Relaxed structures: amorphous C52N28Si20 at 2.853 g/cm³

A learned potential made each cell by melting and quenching, and DFT then relaxed it at 0 K.

A cell of the glass, at a fixed density (C52N28Si20), relaxed in r2SCAN+rVV10:
100
Lattice="9.7214 0 0 0 9.7214 0 0 0 9.7214" pbc="T T T"
N 4.793 2.629 0.181
N 1.596 0.148 0.336
C 7.064 7.303 0.321
Si 5.421 1.099 0.419
C 5.995 6.208 0.389
N 2.875 7.351 0.475
N 0.515 2.674 0.888
N 4.3 9.639 0.876
C 2.027 5.225 1.083
Si 4.548 4 1.183
C 0.163 6.959 1.337
Si 8.016 0.103 1.354
N 5.712 5.331 1.421
N 6.674 1.113 1.53
Si 1.076 1.199 1.593
N 2.897 4.197 1.624
C 7.472 8.002 1.638
C 0.975 5.835 1.816
N 8.188 4.335 2.098
C 8.742 7.316 2.139
Si 2.354 7.194 2.212
N 9.308 0.656 2.308
Si 4.09 9.16 2.483
Si 6.62 4.483 2.584
N 5.324 3.258 2.667
N 2.385 8.827 2.842
N 2.054 1.661 2.944
C 9.18 4.204 2.944
C 6.518 7.803 2.852
Si 6.004 1.701 2.968
C 5.123 7.762 3.001
C 0.568 5.288 3.125
Si 2.71 3.26 3.203
N 4.665 0.729 3.388
C 8.608 7.033 3.491
Si 8.906 1.471 3.772
C 3.235 6.479 3.774
C 9.439 3.206 3.888
C 1.624 4.586 3.948
Si 1.715 0.236 4.018
C 7.274 7.376 3.953
N 7.223 1.386 4.123
C 9.666 6.319 4.096
C 4.495 7.138 4.148
N 6.606 4.754 4.29
C 2.62 5.529 4.537
C 0.785 3.629 4.713
N 0.201 0.542 4.823
Si 4.135 0.931 4.937
N 3.623 2.628 4.969
C 7.079 4.091 5.161
C 6.649 7.193 5.222
N 2.748 0.017 5.403
C 5.206 7.017 5.362
C 0.056 6.162 5.479
Si 6.911 1.463 5.809
N 5.396 0.627 6.001
C 1.184 3.26 5.971
C 2.526 5.388 5.988
C 7.375 3.239 6.148
C 3.507 3.069 6.222
C 8.63 6.09 6.291
C 7.444 6.795 6.31
C 1.193 6.033 6.393
Si 9.653 0.825 6.515
C 2.374 4.004 6.491
C 4.658 6.587 6.688
N 7.982 0.543 6.764
Si 2.26 8.928 6.879
C 0.68 2.45 6.987
C 3.248 6.18 7.081
C 1.989 7.125 7.225
N 4.199 2.549 7.304
C 7.716 3.895 7.406
Si 4.67 0.808 7.513
C 8.838 5.135 7.517
N 0.711 9.387 7.463
C 0.723 5.348 7.701
C 5.512 6.48 7.736
C 6.915 6.754 7.666
C 1.924 4.286 7.905
N 3.468 9.419 8.004
C 1.236 2.964 8.228
Si 7.433 9.683 8.26
N 6.874 3.803 8.381
C 8.043 5.961 8.373
Si 5.202 3.4 8.458
C 3.067 5.29 8.465
N 5.967 0.757 8.581
C 7.251 7.9 8.641
C 1.144 6.539 8.657
N 4.339 4.861 9.022
C 5.207 6.008 9.024
Si 0.341 9.184 9.13
C 8.41 7.014 9.211
N 8.601 0.287 9.467
C 0.786 2.808 9.451
C 2.331 6.104 9.546
C 0.115 7.328 9.555
Si 3.065 9.02 9.653

A cell of the glass, at a fixed density (C52N28Si20), relaxed in r2SCAN+rVV10:
100
Lattice="9.7214 0 0 0 9.7214 0 0 0 9.7214" pbc="T T T"
N 0.826 6.817 0.112
N 3.227 6.681 0.219
C 6.687 0.432 0.338
C 4.629 6.934 0.378
C 4.914 8.429 0.436
C 8.431 2.149 0.527
N 7.719 6.255 0.457
Si 9.356 5.655 0.645
C 4.009 9.367 0.938
C 4.389 3.342 1.13
N 2.608 9.184 1.107
C 4.507 0.957 1.208
C 5.921 1.165 1.211
Si 1.979 7.51 1.207
C 3.692 2.064 1.434
C 1.919 0.503 1.738
N 7.826 2.565 1.702
N 5.026 6.367 1.664
N 0.064 8.814 1.816
Si 6.753 6.296 1.872
C 0.545 0.269 2.131
C 2.454 1.734 2.102
C 6.65 2.009 2.055
N 9.43 5.341 2.37
Si 5.364 3.948 2.589
N 6.818 4.814 2.677
N 2.299 6.72 2.677
N 7.164 7.585 2.907
Si 3.936 6.229 3.006
Si 8.612 8.409 3.041
N 6.039 2.437 3.26
Si 8.335 4.209 3.319
Si 0.814 6.181 3.392
N 4.101 4.593 3.531
Si 9.513 1.219 3.683
N 9.502 2.947 3.824
N 8.162 0.139 3.875
Si 2.456 1.353 3.999
N 0.009 7.569 4.036
N 4.777 7.169 4.199
N 3.929 0.456 4.259
N 1.134 0.425 4.507
Si 5.1 1.763 4.546
Si 6.503 7.239 4.485
N 1.306 5.232 4.686
Si 3.954 8.51 4.888
N 2.337 2.755 4.984
Si 0.848 3.605 5.042
Si 3.757 3.712 4.958
Si 0.957 8.535 5.076
C 8.004 4.799 5.161
N 2.453 7.738 5.247
C 7.793 6.151 5.384
Si 7.464 0.191 5.456
N 6.364 8.535 5.637
N 8.622 1.504 5.907
Si 2.211 6.085 5.857
C 6.035 1.181 6.089
N 3.542 4.999 6.114
C 7.951 2.526 6.331
C 8.396 3.964 6.447
C 5.096 8.751 6.42
N 0.139 3.791 6.606
C 6.632 2.283 6.747
C 8.118 6.786 6.674
C 0.216 8.55 6.736
C 5.06 0.437 6.834
C 8.665 8.083 7.09
C 4.155 5.113 7.348
C 4.351 7.745 7.338
N 1.458 5.97 7.404
C 4.228 1.276 7.641
C 7.612 4.646 7.613
C 0.928 9.428 7.599
C 7.672 6.025 7.736
C 4.736 6.3 7.745
C 3.104 8.192 7.722
C 2.357 9.472 7.653
C 6.04 2.894 7.781
C 4.68 2.592 7.884
Si 0.971 4.413 7.941
C 2.876 0.992 7.987
C 8.1 8.711 8.241
C 2.45 3.424 8.288
C 3.868 3.778 8.263
C 0.183 0.61 8.39
C 2.036 2.112 8.414
C 6.588 4.059 8.388
Si 2.143 6.863 8.641
C 8.615 0.214 8.702
C 0.669 1.855 8.824
C 6.998 6.666 8.927
C 7.032 8.131 8.895
C 5.522 6.182 9.029
C 5.728 4.72 9.291
N 0.061 4.174 9.449
C 9.547 2.78 9.568
C 7.939 0.933 9.683
C 4.561 3.95 9.662
C 6.189 8.883 9.694

A cell of the glass, at a fixed density (C52N28Si20), relaxed in r2SCAN+rVV10:
100
Lattice="9.7214 0 0 0 9.7214 0 0 0 9.7214" pbc="T T T"
N 1.486 5.688 0.091
C 2.534 9.204 0.141
Si 6.061 9.209 0.19
Si 4.918 5.255 0.265
N 1.428 2.575 0.439
C 6.853 3.57 0.381
N 7.101 7.86 0.414
C 1.17 9.538 0.366
C 8.212 0.759 0.555
C 6.752 1.182 0.567
Si 3.115 2.618 0.577
N 3.653 4.249 1.017
C 3.546 9.559 1.046
N 4.701 8.787 1.176
N 8.703 5.903 1.436
Si 2.402 5.363 1.476
C 0.572 0.171 1.62
C 8.904 0.553 1.724
N 5.549 6.165 1.741
C 3.479 1.132 1.75
C 6.749 3.184 1.836
Si 7.211 6.863 1.822
C 6.174 1.761 1.918
Si 4.429 7.396 2.185
N 2.766 6.882 2.252
C 4.697 1.653 2.382
N 1.399 4.458 2.627
C 1.294 0.258 2.82
Si 9.517 5.219 2.786
C 2.641 0.614 2.896
C 8.291 0.971 2.962
C 7.186 3.483 3.103
C 6.818 1.159 3.182
N 7.478 7.75 3.308
C 8.092 4.466 3.594
C 4.356 1.846 3.718
N 0.262 6.579 3.738
N 4.822 8.011 3.73
C 1.994 4.046 3.818
Si 1.878 7.082 3.814
Si 6.31 8.999 3.904
C 0.543 0.3 4.057
C 3.375 0.844 4.114
C 9.016 0.952 4.114
C 6.648 2.472 4.192
C 3.29 4.729 4.229
C 4.62 4.269 4.549
Si 8.488 6.967 4.493
C 5.054 2.774 4.638
N 3.014 5.998 4.59
N 1.363 3.405 4.746
C 7.773 5.18 4.704
Si 4.498 6.916 5.023
N 1.87 8.313 5.041
C 5.371 5.306 5.146
C 0.947 9.383 5.181
C 3.395 0.318 5.435
C 8.479 1.399 5.37
C 7.473 2.316 5.441
N 6.415 9.208 5.529
C 6.679 4.942 5.604
C 2.879 8.678 6.037
C 4.594 2.401 6.062
N 8.624 7.614 6.069
Si 1.268 4.215 6.228
C 4.069 1.144 6.33
N 9.684 5.108 6.375
N 3.997 7.793 6.358
C 0.381 0.06 6.462
C 8.999 0.912 6.568
Si 7.096 8.212 6.565
C 7.243 2.904 6.75
C 6.77 4.208 6.78
Si 9.693 6.628 7.042
N 2.485 4.355 7.39
N 1.621 7.082 7.434
Si 3.858 3.298 7.476
C 2.07 8.498 7.459
N 6.292 7.118 7.587
C 0.911 9.349 7.637
C 8.315 1.101 7.813
C 7.366 2.143 7.955
C 6.118 4.521 8.04
Si 4.598 7.799 8.016
Si 4.086 0.609 8.09
N 4.889 4.345 8.28
N 5.505 9.357 8.333
Si 2.453 5.918 8.391
N 8.91 6.615 8.539
C 3.027 8.867 8.509
N 3.767 2.14 8.786
Si 7.276 6.67 8.9
C 0.377 9.649 8.912
C 8.834 0.536 9.014
N 3.997 6.445 9.014
N 9.337 3.886 9.236
C 6.844 2.39 9.332
C 6.716 4.903 9.363
C 0.522 3.199 9.669
Si 9.516 5.557 9.69

A cell of the glass, at a fixed density (C52N28Si20), relaxed in r2SCAN+rVV10:
100
Lattice="9.7214 0 0 0 9.7214 0 0 0 9.7214" pbc="T T T"
N 5.356 2.059 0.072
C 0.666 6.022 0.111
C 2.839 3.406 0.39
C 3.258 4.752 0.383
N 6.31 7.238 0.358
C 3.429 9.681 0.366
C 0.002 4.832 0.475
C 1.768 8.113 0.817
C 0.846 7.103 1.016
N 7.05 0.054 1.249
C 2.605 0.474 1.393
Si 7.298 4.29 1.417
Si 6.065 1.491 1.514
C 2.482 2.948 1.694
C 8.992 4.902 1.662
C 1.655 9.194 1.676
N 7.249 2.669 1.809
C 3.088 5.23 1.762
Si 5.893 6.919 1.946
C 2.196 1.618 2.072
C 9.656 7.26 2.089
N 6.217 5.243 2.373
C 2.537 4.134 2.487
C 9.095 6.05 2.549
C 0.604 9.524 2.467
C 3.303 6.366 2.575
N 4.333 7.237 2.557
N 9.362 8.544 2.645
Si 7.653 9.132 2.76
N 5.206 1.361 2.877
C 1.095 1.113 3.128
N 6.554 7.935 3.203
Si 7.66 2.386 3.403
C 9.23 3.227 3.637
C 0.598 2.441 3.666
N 7.981 0.72 3.799
C 2.338 4.149 3.848
C 2.571 6.512 3.825
Si 5.903 4.765 3.932
C 8.93 5.826 3.952
Si 5.13 7.726 4.212
C 1.795 2.918 4.305
C 2.716 9.098 4.272
N 4.01 9.216 4.285
Si 4.852 1.033 4.404
C 9.168 4.44 4.445
C 2.181 7.739 4.409
C 1.843 0.601 4.476
N 6.523 3.32 4.457
C 2.443 5.313 4.572
C 2.547 1.916 4.745
N 5.205 5.918 4.866
N 8.76 6.778 4.866
N 3.803 2.103 5.26
Si 8.686 0.56 5.363
C 0.817 0.357 5.664
N 6.014 0.929 5.675
C 1.661 7.635 5.706
C 9.232 4.328 5.823
N 5.497 8.036 5.924
N 8.331 2.136 6.024
Si 6.648 2.494 5.955
C 2.547 5.374 5.98
Si 8.657 5.927 6.336
C 9.299 3.043 6.413
C 1.162 8.809 6.443
Si 5.621 6.432 6.464
C 2.1 6.576 6.49
N 8.031 9.137 6.474
Si 3.959 2.959 6.747
Si 6.294 9.31 6.67
C 1.157 1.311 6.809
N 3.172 4.501 6.86
N 7.145 5.962 7.051
C 0.665 2.56 7.156
N 5.67 3.161 7.191
Si 9.27 8.487 7.401
C 2.296 9.169 7.414
C 2.283 0.835 7.477
N 9.445 6.668 7.751
C 2.222 6.77 7.936
C 3.227 1.815 8.04
N 5.001 6.13 8.029
C 2.678 8.158 8.271
N 5.859 9.518 8.339
C 1.174 3.17 8.386
Si 3.499 5.498 8.403
C 0.947 6.317 8.473
N 7.836 2.137 8.75
Si 6.318 3.024 8.785
Si 6.634 6.024 8.787
C 8.438 6.916 8.816
C 2.383 2.761 8.893
N 8.416 8.269 8.944
Si 4.536 0.833 8.97
C 8.758 2.888 9.003
C 0.043 3.745 9.208
N 6.731 4.49 9.53
C 2.82 8.488 9.643
Si 6.838 8.81 9.614

A cell of the glass, at a fixed density (C52N28Si20), relaxed in r2SCAN+rVV10:
100
Lattice="9.7214 0 0 0 9.7214 0 0 0 9.7214" pbc="T T T"
C 8.601 2.759 0.034
N 0.338 7.634 0.059
C 5.954 4.349 0.308
Si 2.045 8.087 0.269
Si 2.434 1.346 0.485
C 5.605 8.818 0.546
C 0.454 4.569 0.708
C 5.793 7.48 0.721
Si 3.275 5.132 0.799
C 5.94 1.91 0.876
C 9.227 7.945 0.871
N 3.113 6.9 0.962
C 6.347 3.333 1.149
N 1.951 9.513 1.212
C 8.495 2.399 1.442
C 8.541 1.12 1.746
C 4.949 9.437 1.667
C 5.473 1.035 1.935
C 5.319 6.809 1.936
C 8.448 8.306 1.887
C 0.042 4.972 1.966
N 2.709 1.954 2.066
C 7.569 3.408 2.1
C 3.891 7.233 2.201
C 8.282 4.804 2.27
C 8.697 9.69 2.327
N 3.303 4.645 2.431
C 4.159 8.671 2.513
C 7.574 5.936 2.582
C 6.106 6.003 2.681
Si 2.211 0.478 2.802
C 8.276 7.227 2.985
C 0.793 5.775 3.104
N 5.739 1.321 3.188
Si 2.747 3.231 3.165
Si 2.887 6.097 3.338
C 9.692 6.956 3.472
Si 6.852 2.613 3.706
C 3.543 9.233 3.772
N 1.069 0.9 4.026
N 1.216 3.574 4.037
Si 9.143 0.541 4.062
C 7.639 8.176 4.124
Si 5.48 5.243 4.212
N 6.494 8.69 4.234
C 0.682 4.72 4.263
C 0.365 7.849 4.387
Si 5.237 0.164 4.463
N 5.746 3.612 4.457
N 3.321 2.535 4.634
N 7.956 1.648 4.737
N 3.901 5.763 4.685
C 2.923 8.329 4.835
C 8.906 8.645 4.918
C 1.672 7.732 5.085
Si 1.822 1.856 5.258
C 9.542 5.107 5.411
N 6.217 6.136 5.568
N 8.407 4.325 5.696
Si 4.636 2.828 5.825
N 5.447 1.21 5.858
N 3.88 8.206 5.946
Si 4.626 6.631 5.986
Si 7.127 1.126 6.226
N 1.532 6.839 6.159
C 8.544 8.421 6.338
C 0.217 6.197 6.419
N 0.811 2.535 6.469
Si 6.93 4.904 6.516
N 2.47 0.812 6.597
Si 9.078 3.173 6.841
C 8.855 7.162 6.843
C 7.591 9.247 6.949
N 5.734 3.788 6.963
N 3.436 3.174 7.201
Si 3.36 9.301 7.265
N 7.841 2.108 7.51
N 4.137 6.034 7.478
Si 2.085 2.198 7.62
Si 2.566 6.681 7.597
C 0.419 5.329 7.657
C 8.022 6.705 7.833
Si 4.415 4.352 7.887
C 9.071 4.497 8.161
C 7.753 5.313 8.212
C 6.956 8.859 8.155
N 2.53 8.229 8.349
C 1.571 5.4 8.399
C 7.146 7.534 8.494
C 4.544 0.303 8.555
C 7.679 2.052 8.854
N 1.504 2.144 9.147
C 6.077 9.669 9.075
N 3.912 0.978 9.386
C 6.806 5.415 9.406
C 6.586 1.307 9.502
C 9.279 3.896 9.486
C 6.519 6.76 9.502
N 4.572 4.387 9.618
C 1.663 4.929 9.717

A cell of the glass, at a fixed density (C52N28Si20), relaxed in r2SCAN+rVV10:
100
Lattice="9.7214 0 0 0 9.7214 0 0 0 9.7214" pbc="T T T"
C 2.434 7.36 0.204
C 2.795 8.704 0.175
C 4.1 1.026 0.251
N 6.866 5.513 0.292
C 3.236 3.846 0.412
C 5.015 8.547 0.393
Si 1.782 2.712 0.467
Si 8.089 4.29 0.518
C 2.622 5.157 0.586
Si 7.48 7.108 0.748
N 7.854 2.543 0.826
C 2.741 1.232 0.901
C 2.122 9.636 0.918
N 9.532 0.369 1.188
C 4.876 6.005 1.345
C 1.526 7.065 1.266
C 0.93 9.254 1.492
C 4.227 3.619 1.628
N 0.718 3.196 1.722
C 1.765 5.629 1.734
C 4.66 8.456 1.739
C 4.08 1.111 1.781
Si 9.141 1.977 1.861
N 0.759 7.97 1.859
C 5.008 4.715 1.99
N 8.827 4.871 2.033
C 4.543 7.095 2.15
C 4.599 2.398 2.29
C 0.53 4.575 2.322
N 7.573 7.199 2.431
C 4.153 9.533 2.51
N 6.981 0.14 2.751
Si 7.611 5.613 3.049
C 2.628 5.945 3.03
C 5.947 4.773 3.085
C 3.647 6.877 3.218
C 5.467 2.481 3.388
N 8.775 1.985 3.546
Si 7.494 8.497 3.477
Si 7.064 1.47 3.723
C 0.841 4.707 3.846
C 3.89 9.264 3.858
C 5.613 3.765 4.055
C 1.97 5.405 4.133
C 3.613 7.915 4.284
N 1.98 1.854 4.406
C 9.196 8.536 4.494
Si 0.396 2.199 4.69
N 8.014 5.718 4.755
N 4.31 0.427 4.897
N 6.51 8.071 4.854
C 0.191 4.117 5.01
C 8.559 4.598 5.334
N 0.295 8.529 5.326
N 6.979 1.122 5.436
C 5.187 4.001 5.374
C 2.633 5.335 5.411
Si 3.251 1.74 5.459
Si 5.847 9.552 5.528
C 3.417 7.559 5.607
Si 6.836 6.617 5.765
N 4.268 3.198 6.048
C 3.508 6.184 5.987
N 9.635 1.594 6.302
C 0.964 4.066 6.345
C 5.654 5.157 6.291
C 7.95 3.912 6.369
C 2.281 4.329 6.371
Si 7.973 2.014 6.482
N 2.84 8.325 6.661
C 6.672 4.284 6.999
Si 1.128 8.116 6.957
N 2.822 1.189 7.093
C 3.571 4.089 7.129
C 4.323 5.47 7.061
N 5.477 9.176 7.128
N 0.583 6.623 7.255
N 7.534 7.125 7.264
Si 1.137 1.221 7.53
Si 3.81 9.493 7.493
Si 9.651 3.653 7.79
N 7.328 2.331 8.029
C 6.37 3.36 7.955
Si 6.668 8.387 8.112
N 0.635 9.379 8.08
Si 8.965 6.457 8.184
N 0.862 2.47 8.701
C 5.168 3.077 8.72
C 4.018 4.017 8.736
C 4.324 5.574 8.679
N 9.061 4.805 8.877
N 7.584 9.669 8.936
C 5.154 1.855 9.345
Si 6.984 1.465 9.441
C 3.046 6.119 9.439
Si 9.168 9.205 9.365
C 4.021 9.343 9.351
N 8.863 7.512 9.564
C 5.918 7.582 9.557
C 5.492 6.098 9.699
